Relaxed structures: F-43m ZnS(110) on P2/c GdTaO4(001)

4 cells of ZnS(110) on 3 of GdTaO4(001), with [001] along [010]; the film is strained by +1.7% and +1.5% in the plane and −1.1% along its normal. The learned potential PET-MAD placed the film on the substrate, for up to three pairs of terminations. DFT then relaxed up to 6 Å on each side of the interface, with the rest of the substrate held and the rest of the film rigid, and the same atoms of each slab alone.

The interface (21 Gd, 84 O, 40 S, 21 Ta and 40 Zn atoms), relaxed in r2SCAN+rVV10:
206
Lattice="0 5.4617 0 -15.4229 0 0 0 0 50.4" pbc="T T F"
O -15.173 2.74 6.871
O -10.032 2.74 6.871
O -4.891 2.74 6.871
O -12.047 5.14 7.054
O -6.906 5.14 7.054
O -1.765 5.14 7.054
Ta -10.941 3.945 7.918
Ta -5.8 3.945 7.918
Ta -0.659 3.945 7.918
Gd -13.541 1.294 7.97
Gd -8.4 1.294 7.97
Gd -3.26 1.294 7.97
O -14.756 5.08 8.667
O -9.615 5.08 8.667
O -4.474 5.08 8.667
O -12.261 2.975 9.008
O -7.12 2.975 9.008
O -1.979 2.975 9.008
O -14.933 2.45 9.474
O -9.792 2.45 9.474
O -4.651 2.45 9.474
O -12.327 0.409 9.738
O -7.186 0.409 9.738
O -2.045 0.409 9.738
Ta -11.141 1.624 10.562
Ta -6 1.624 10.562
Ta -0.859 1.624 10.562
Gd -13.729 4.163 10.553
Gd -8.588 4.163 10.553
Gd -3.448 4.163 10.553
O -15.132 0.396 11.361
O -9.991 0.396 11.361
O -4.85 0.396 11.361
O -12.494 2.407 11.777
O -7.353 2.407 11.777
O -2.212 2.407 11.777
O -15.253 3.023 11.98
O -10.112 3.023 11.98
O -4.971 3.023 11.98
O -12.641 5.005 12.403
O -7.5 5.005 12.403
O -2.359 5.005 12.403
Gd -14.03 1.283 13.185
Gd -8.889 1.283 13.185
Gd -3.748 1.283 13.185
Ta -11.46 3.785 13.185
Ta -6.319 3.785 13.185
Ta -1.178 3.785 13.185
O -15.419 5.005 13.968
O -10.278 5.005 13.968
O -5.137 5.005 13.968
O -12.794 3.068 14.463
O -7.653 3.068 14.463
O -2.512 3.068 14.463
O -10.435 2.394 14.553
O -5.294 2.394 14.553
O -0.153 2.394 14.553
O -12.951 0.457 15.048
O -7.81 0.457 15.048
O -2.669 0.457 15.048
Ta -11.769 1.676 15.83
Ta -6.628 1.676 15.83
Ta -1.487 1.676 15.83
Gd -14.34 4.179 15.83
Gd -9.199 4.179 15.83
Gd -4.058 4.179 15.83
O -10.588 0.457 16.613
O -5.447 0.457 16.613
O -0.306 0.457 16.613
O -13.103 2.394 17.108
O -7.962 2.394 17.108
O -2.821 2.394 17.108
O -10.745 3.068 17.197
O -5.604 3.068 17.197
O -0.463 3.068 17.197
O -13.26 5.005 17.692
O -8.119 5.005 17.692
O -2.978 5.005 17.692
Gd -14.649 1.283 18.475
Gd -9.508 1.283 18.475
Gd -4.367 1.283 18.475
Ta -12.079 3.785 18.475
Ta -6.938 3.785 18.475
Ta -1.797 3.785 18.475
O -10.897 5.005 19.258
O -5.756 5.005 19.258
O -0.615 5.005 19.258
O -13.407 3.048 19.709
O -8.298 3.053 19.742
O -3.137 3.067 19.689
O -5.946 2.361 19.812
O -11.044 2.383 19.942
O -0.762 2.409 19.9
O -13.547 0.452 20.323
O -3.246 0.499 20.308
O -8.438 0.408 20.36
Ta -7.31 1.69 21.136
Ta -2.118 1.724 21.143
Gd -14.943 4.219 21.11
Gd -4.622 4.263 21.058
Ta -12.379 1.639 21.167
Gd -9.804 4.107 21.202
O -11.272 0.313 22.003
O -6.243 0.37 22.043
O -1.055 0.401 22.007
O -13.721 2.567 22.238
O -3.408 2.658 22.223
O -6.118 3.171 22.321
O -8.623 2.316 22.352
O -0.97 3.048 22.581
O -11.315 2.864 22.683
O -13.856 5.287 22.966
O -3.684 5.327 23.014
O -8.823 4.91 23.232
Ta -12.678 3.979 23.648
Ta -2.252 4.218 23.573
Ta -7.017 4.448 23.57
Gd -15.232 1.414 23.831
Gd -10.123 1.129 23.87
Gd -4.878 1.746 23.888
O -6.352 0.287 24.611
O -11.418 4.854 24.628
O -1.085 5.157 24.575
O -13.845 3.132 24.802
O -6.608 3.115 24.808
O -3.065 3.114 24.808
S -8.585 1.494 26.469
S -12.158 1.572 26.577
S -0.588 1.758 26.61
S -4.553 1.482 26.714
Zn -6.551 2.671 26.708
Zn -2.663 2.788 26.757
Zn -14.03 2.897 26.806
Zn -10.338 2.706 27.177
Zn -8.38 0.203 28.418
Zn -0.687 0.267 28.374
S -6.523 4.264 28.414
Zn -4.574 0.108 28.516
Zn -12.238 0.266 28.473
S -14.151 4.427 28.484
S -2.589 4.35 28.458
S -10.324 4.396 28.605
S -8.388 1.589 30.323
S -4.546 1.596 30.349
S -0.679 1.605 30.331
Zn -2.602 2.948 30.34
Zn -14.201 2.978 30.341
S -12.261 1.637 30.367
Zn -10.313 2.917 30.425
Zn -6.468 2.945 30.351
Zn -12.252 0.227 32.228
Zn -8.396 0.227 32.228
Zn -4.54 0.227 32.228
Zn -0.685 0.227 32.228
S -14.18 4.346 32.228
S -10.324 4.346 32.228
S -6.468 4.346 32.228
S -2.613 4.346 32.228
S -12.252 1.615 34.105
S -8.396 1.615 34.105
S -4.54 1.615 34.105
S -0.685 1.615 34.105
Zn -14.18 2.958 34.106
Zn -10.324 2.958 34.106
Zn -6.468 2.958 34.106
Zn -2.612 2.958 34.106
Zn -12.252 0.227 35.983
Zn -8.396 0.227 35.983
Zn -4.54 0.227 35.983
Zn -0.685 0.227 35.983
S -14.18 4.346 35.983
S -10.324 4.346 35.983
S -6.468 4.346 35.983
S -2.613 4.346 35.983
S -12.252 1.615 37.861
S -8.396 1.615 37.861
S -4.54 1.615 37.861
S -0.685 1.615 37.861
Zn -14.18 2.958 37.861
Zn -10.324 2.958 37.861
Zn -6.468 2.958 37.861
Zn -2.612 2.958 37.861
Zn -12.251 0.219 39.713
Zn -8.395 0.219 39.713
Zn -4.539 0.219 39.713
Zn -0.683 0.219 39.713
S -14.178 4.33 39.755
S -10.322 4.33 39.755
S -6.467 4.33 39.755
S -2.611 4.33 39.755
S -12.25 1.613 41.606
S -8.395 1.613 41.606
S -4.539 1.613 41.606
S -0.683 1.613 41.606
Zn -14.178 2.956 41.689
Zn -10.322 2.956 41.689
Zn -6.466 2.956 41.689
Zn -2.61 2.956 41.689
Zn -12.254 5.305 43.042
Zn -8.398 5.305 43.042
Zn -4.542 5.305 43.042
Zn -0.686 5.305 43.042
S -14.18 4.268 43.59
S -10.325 4.268 43.59
S -6.469 4.268 43.59
S -2.613 4.268 43.59

The strained slab of F-43m ZnS(110) alone (40 S and 40 Zn atoms), relaxed in r2SCAN+rVV10:
80
Lattice="0 5.4617 0 -15.4229 0 0 0 0 30.24" pbc="T T F"
S -12.253 1.553 6.576
S -8.398 1.551 6.572
S -4.544 1.552 6.575
S -0.688 1.552 6.572
Zn -14.182 2.589 7.12
Zn -10.326 2.591 7.12
Zn -6.472 2.591 7.121
Zn -2.617 2.59 7.12
Zn -12.249 0.24 8.477
Zn -8.394 0.241 8.476
Zn -4.537 0.24 8.477
Zn -0.682 0.241 8.475
S -14.179 4.359 8.563
S -10.323 4.359 8.563
S -6.468 4.36 8.563
S -2.611 4.358 8.563
S -12.25 1.612 10.414
S -8.394 1.612 10.414
S -4.54 1.612 10.414
S -0.683 1.611 10.414
Zn -14.177 2.961 10.453
Zn -10.321 2.962 10.453
Zn -6.466 2.962 10.452
Zn -2.61 2.961 10.453
Zn -12.25 0.243 12.306
Zn -8.394 0.243 12.306
Zn -4.538 0.243 12.306
Zn -0.682 0.243 12.306
S -14.178 4.362 12.306
S -10.322 4.362 12.306
S -6.466 4.362 12.306
S -2.61 4.362 12.306
S -12.25 1.631 14.184
S -8.394 1.631 14.184
S -4.538 1.631 14.184
S -0.682 1.631 14.184
Zn -14.177 2.974 14.184
Zn -10.322 2.974 14.184
Zn -6.466 2.974 14.184
Zn -2.61 2.974 14.184
Zn -12.25 0.243 16.062
Zn -8.394 0.243 16.062
Zn -4.538 0.243 16.062
Zn -0.682 0.243 16.062
S -14.178 4.362 16.062
S -10.322 4.362 16.062
S -6.466 4.362 16.062
S -2.61 4.362 16.062
S -12.25 1.631 17.939
S -8.394 1.631 17.939
S -4.538 1.631 17.939
S -0.682 1.631 17.939
Zn -14.177 2.974 17.939
Zn -10.322 2.974 17.939
Zn -6.466 2.974 17.939
Zn -2.61 2.974 17.939
Zn -12.248 0.235 19.791
Zn -8.392 0.235 19.791
Zn -4.537 0.235 19.791
Zn -0.681 0.235 19.791
S -14.176 4.346 19.834
S -10.32 4.346 19.834
S -6.465 4.346 19.834
S -2.609 4.346 19.834
S -12.248 1.629 21.684
S -8.392 1.629 21.684
S -4.537 1.629 21.684
S -0.681 1.629 21.684
Zn -14.175 2.971 21.768
Zn -10.319 2.971 21.768
Zn -6.464 2.971 21.768
Zn -2.608 2.971 21.768
Zn -12.251 5.32 23.12
Zn -8.396 5.32 23.12
Zn -4.54 5.32 23.12
Zn -0.684 5.32 23.12
S -14.178 4.283 23.668
S -10.322 4.283 23.668
S -6.466 4.283 23.668
S -2.611 4.283 23.668
